Relaxed surfaces of C4Ti6Al (Pmma)

Miller indices refer to the conventional cell with roughly a = 33.4 Å, b = 3.1 Å, c = 5.3 Å. A slab's termination, or an adsorbate's site, needn't be the most stable one. Unless it was free, the lattice is the bulk crystal's, which may come from another functional.

A (100) slab (4 Al, 16 C and 24 Ti atoms), relaxed in r2SCAN with the first 31 atoms held:
44
Lattice="3.0658 0 0 0 5.2818 0 0 0 46.0712" pbc="T T F"
Ti 1.533 0.843 12.307
Ti 0 3.572 12.279
C 0 0 13.492
C 1.533 2.641 13.492
Ti 0 1.71 14.705
Ti 1.533 4.439 14.677
C 1.533 0.864 15.979
Ti 0 0.047 17.233
Ti 1.533 2.568 17.303
C 0 1.746 18.497
C 1.533 4.369 18.493
Ti 1.533 0.849 19.635
Ti 0 3.522 19.599
Al 1.533 2.641 21.902
Al 0 5.256 21.902
Ti 1.533 0.849 24.169
Ti 0 3.522 24.205
C 0 1.746 25.307
C 1.533 4.369 25.311
Ti 1.533 2.568 26.501
Ti 0 0.047 26.571
C 1.533 0.864 27.825
Ti 0 1.71 29.099
Ti 1.533 4.439 29.126
C 0 0 30.312
C 1.533 2.641 30.312
Ti 1.533 0.843 31.497
Ti 0 3.572 31.525
C 1.533 4.418 32.799
Ti 1.533 2.714 34.122
Ti 0 5.235 34.052
Ti 0 1.759 7.42
Ti 1.533 4.436 7.374
C 1.533 0.91 8.475
C 0 3.539 8.462
Ti 1.533 2.718 9.695
Ti 0 5.237 9.764
C 1.533 4.422 11.008
C 1.533 0.91 35.301
C 0 3.537 35.308
Ti 0 1.76 36.418
Ti 1.533 4.432 36.464
Al 0 0.039 38.681
Al 1.533 2.626 38.661

A (101) slab (8 Al, 32 C and 48 Ti atoms), relaxed in r2SCAN with the first 38 atoms held:
88
Lattice="3.0658 0 0 0 34.0507 0 0 0 27.745" pbc="T T F"
C 1.533 20.845 11.731
Ti 0 14.552 11.797
Ti 1.533 31.504 11.783
Ti 0 2.572 11.995
Ti 1.533 7.575 12.081
C 0 23.469 12.212
Ti 1.533 17.214 12.28
C 1.533 3.961 12.633
Al 0 9.95 12.593
Al 1.533 26.972 12.568
Ti 0 19.718 12.765
C 1.533 13.456 12.941
Ti 0 29.384 13.081
Ti 1.533 0.337 13.224
Ti 0 5.326 13.246
Ti 1.533 22.417 13.209
C 1.533 30.608 13.746
Ti 0 24.833 13.796
C 0 1.639 13.873
Ti 0 12.495 13.949
C 1.533 18.664 13.873
C 1.533 6.72 13.999
Ti 1.533 2.94 14.521
Ti 1.533 14.911 14.536
Ti 0 32.002 14.499
Ti 0 7.944 14.664
C 1.533 23.872 14.804
Ti 0 17.61 14.98
C 1.533 33.367 15.112
Al 1.533 10.356 15.177
Al 0 27.378 15.152
C 0 13.858 15.533
Ti 1.533 20.114 15.465
Ti 0 0.706 15.75
Ti 1.533 29.753 15.664
Ti 0 22.776 15.948
Ti 1.533 5.824 15.962
C 1.533 16.483 16.014
Al 1.533 26.204 7.73
Ti 0 28.569 7.952
Ti 1.533 33.586 8.148
C 1.533 29.781 8.476
C 0 0.85 8.643
Ti 0 24.026 8.671
Ti 0 31.167 9.276
Ti 1.533 2.06 9.419
Ti 1.533 14.108 9.383
C 1.533 23.019 9.538
Ti 0 16.69 9.841
C 1.533 32.54 9.88
Al 0 26.576 10.043
C 0 13.01 10.241
Ti 1.533 19.366 10.316
Ti 1.533 28.92 10.449
Ti 0 33.91 10.608
C 1.533 15.674 10.741
Ti 0 21.995 10.745
Ti 1.533 4.998 10.842
Ti 1.533 24.476 11.147
C 0 30.203 11.147
C 0 18.269 11.196
C 1.533 1.223 11.272
C 0 6.33 11.308
Ti 1.533 12.09 11.362
Ti 1.533 25.277 16.362
C 0 31.004 16.443
C 1.533 2.069 16.5
C 0 19.087 16.474
C 0 7.097 16.593
Ti 1.533 12.836 16.594
Ti 1.533 32.306 16.881
Ti 0 15.325 16.982
C 1.533 21.722 16.98
Ti 0 3.379 17.168
Ti 1.533 8.388 17.308
Ti 1.533 18.097 17.494
C 0 24.334 17.494
Al 0 10.725 17.679
C 1.533 4.727 17.854
Ti 0 20.49 18.051
C 1.533 14.286 18.198
Ti 1.533 23.256 18.312
Ti 0 6.086 18.418
C 1.533 19.447 18.86
Ti 0 13.28 19.064
C 1.533 7.458 19.271
Ti 0 8.679 19.772
Al 1.533 11.069 19.982
